Relaxed structures: TiN(001) on TaN(11−20) (ε-TaN structure)

The metal film is strained to fit the substrate, and the learned potential PET-MAD placed it. DFT then relaxed the substrate's upper half and the film's two nearest planes, with the rest of the film rigid.

The strained film alone (32 N and 32 Ti atoms), relaxed in r2SCAN+rVV10:
64
Lattice="0 8.7128 0 -8.9876 0 0 0 0 28.7624" pbc="T T F"
N -8.793 0.009 16.93
N -4.274 0.008 16.917
N -6.478 2.186 16.93
N -2.006 2.187 16.919
N -8.773 4.364 16.929
N -4.263 4.365 16.92
N -6.476 6.546 16.93
N -2.005 6.543 16.918
Ti -6.41 0.005 17.061
Ti -2.04 0.011 17.074
Ti -8.827 2.182 17.058
Ti -4.233 2.196 17.073
Ti -6.447 4.365 17.062
Ti -2.038 4.363 17.074
Ti -8.834 6.547 17.058
Ti -4.229 6.534 17.072
Ti -8.724 0.009 19.032
N -6.499 0.008 18.993
N -2.018 0.009 19.002
N -8.757 2.186 18.995
Ti -6.536 2.185 19.033
N -4.254 2.188 19.002
Ti -8.72 4.365 19.032
N -6.504 4.365 18.995
N -2.018 4.364 19.001
N -8.758 6.543 18.995
Ti -6.537 6.544 19.032
N -4.253 6.542 19.002
Ti -4.275 0.008 19.051
Ti -1.994 2.185 19.052
Ti -4.282 4.365 19.052
Ti -1.994 6.544 19.052
N -8.754 0.008 21.089
Ti -6.507 0.008 21.089
N -4.26 0.008 21.089
Ti -2.013 0.008 21.089
Ti -8.754 2.186 21.089
N -6.507 2.186 21.089
Ti -4.26 2.186 21.089
N -2.013 2.186 21.089
N -8.754 4.365 21.089
Ti -6.507 4.365 21.089
N -4.26 4.365 21.089
Ti -2.013 4.365 21.089
Ti -8.754 6.543 21.089
N -6.507 6.543 21.089
Ti -4.26 6.543 21.089
N -2.013 6.543 21.089
Ti -8.754 0.008 23.202
N -6.507 0.008 23.202
Ti -4.26 0.008 23.202
N -2.013 0.008 23.202
N -8.754 2.186 23.202
Ti -6.507 2.186 23.202
N -4.26 2.186 23.202
Ti -2.013 2.186 23.202
Ti -8.754 4.365 23.202
N -6.507 4.365 23.202
Ti -4.26 4.365 23.202
N -2.013 4.365 23.202
N -8.754 6.543 23.202
Ti -6.507 6.543 23.202
N -4.26 6.543 23.202
Ti -2.013 6.543 23.202

The substrate's slab alone (36 N and 36 Ta atoms), relaxed in r2SCAN+rVV10:
72
Lattice="0 8.7128 0 -8.9876 0 0 0 0 28.7624" pbc="T T F"
N -7.264 0 5.5
N -1.728 0 5.5
N -7.264 2.904 5.5
N -1.728 2.905 5.5
N -7.264 5.808 5.5
N -1.728 5.809 5.5
Ta -6.167 1.452 6.363
Ta -2.825 1.452 6.363
Ta -6.167 4.356 6.363
Ta -2.825 4.356 6.363
Ta -6.167 7.26 6.363
Ta -2.825 7.261 6.363
N -4.496 0 6.464
Ta -0.002 0 6.491
N -4.496 2.904 6.464
Ta -0.002 2.905 6.491
N -4.496 5.808 6.464
Ta -0.002 5.809 6.491
Ta -4.494 0 8.682
Ta -4.494 2.904 8.682
Ta -4.494 5.808 8.682
Ta -7.449 1.452 8.846
Ta -1.54 1.452 8.845
Ta -7.449 4.356 8.846
Ta -1.54 4.356 8.845
Ta -7.449 7.26 8.846
Ta -1.54 7.26 8.845
N -0.001 0 9.249
N -0.001 2.904 9.249
N -0.001 5.808 9.249
N -6.259 0 9.819
N -2.729 0 9.819
N -6.259 2.904 9.819
N -2.729 2.904 9.819
N -6.259 5.809 9.819
N -2.729 5.809 9.819
Ta -0.001 0 11.334
Ta -0.001 2.904 11.334
Ta -0.001 5.808 11.334
Ta -5.989 1.452 11.402
Ta -2.999 1.452 11.402
Ta -5.989 4.356 11.402
Ta -2.999 4.356 11.402
Ta -5.989 7.261 11.402
Ta -2.999 7.261 11.402
N -4.495 0 12.217
N -4.495 2.904 12.217
N -4.495 5.809 12.217
N -7.25 0 12.343
N -1.74 0 12.343
N -7.25 2.904 12.343
N -1.74 2.904 12.343
N -7.25 5.808 12.343
N -1.74 5.808 12.343
Ta -7.453 1.452 13.95
Ta -7.453 4.356 13.95
Ta -7.453 7.26 13.95
Ta -4.495 1.451 14.003
Ta -1.536 1.452 13.95
Ta -4.495 4.356 14.003
Ta -1.536 4.356 13.95
Ta -4.495 7.26 14.003
Ta -1.536 7.261 13.95
N -0.001 0 14.48
N -0.001 2.904 14.48
N -0.001 5.808 14.48
N -5.987 0 14.605
N -3.003 -0.001 14.606
N -5.987 2.904 14.605
N -3.003 2.904 14.606
N -5.987 5.808 14.605
N -3.003 5.808 14.606

The strained film alone (32 N and 32 Ti atoms), relaxed in r2SCAN+rVV10:
64
Lattice="0 8.7128 0 -8.9876 0 0 0 0 28.7624" pbc="T T F"
N -6.568 2.155 16.9
N -2.074 2.155 16.9
N -8.815 4.333 16.9
N -4.321 4.333 16.9
N -6.568 6.511 16.9
N -2.074 6.511 16.9
N -8.815 8.689 16.9
N -4.321 8.689 16.9
Ti -8.815 2.154 17.041
Ti -4.321 2.154 17.041
Ti -6.568 4.332 17.041
Ti -2.074 4.332 17.041
Ti -8.815 6.51 17.041
Ti -4.321 6.51 17.041
Ti -6.568 8.688 17.041
Ti -2.074 8.688 17.041
N -8.815 2.154 18.974
Ti -6.568 2.154 19.016
N -4.321 2.154 18.974
Ti -2.074 2.154 19.016
Ti -8.815 4.332 19.016
N -6.568 4.332 18.974
Ti -4.321 4.332 19.016
N -2.074 4.332 18.974
N -8.815 6.51 18.974
Ti -6.568 6.511 19.016
N -4.321 6.51 18.974
Ti -2.074 6.511 19.016
Ti -8.815 8.689 19.016
N -6.568 8.689 18.974
Ti -4.321 8.689 19.016
N -2.074 8.689 18.974
Ti -8.815 2.154 21.064
N -6.568 2.154 21.064
Ti -4.322 2.154 21.064
N -2.075 2.154 21.064
N -8.815 4.332 21.064
Ti -6.568 4.332 21.064
N -4.322 4.332 21.064
Ti -2.075 4.332 21.064
Ti -8.815 6.51 21.064
N -6.568 6.51 21.064
Ti -4.322 6.51 21.064
N -2.075 6.51 21.064
N -8.815 8.688 21.064
Ti -6.568 8.688 21.064
N -4.322 8.688 21.064
Ti -2.075 8.688 21.064
N -8.815 2.154 23.176
Ti -6.568 2.154 23.176
N -4.322 2.154 23.176
Ti -2.075 2.154 23.176
Ti -8.815 4.332 23.176
N -6.568 4.332 23.176
Ti -4.322 4.332 23.176
N -2.075 4.332 23.176
N -8.815 6.51 23.176
Ti -6.568 6.51 23.176
N -4.322 6.51 23.176
Ti -2.075 6.51 23.176
Ti -8.815 8.688 23.176
N -6.568 8.688 23.176
Ti -4.322 8.688 23.176
N -2.075 8.688 23.176
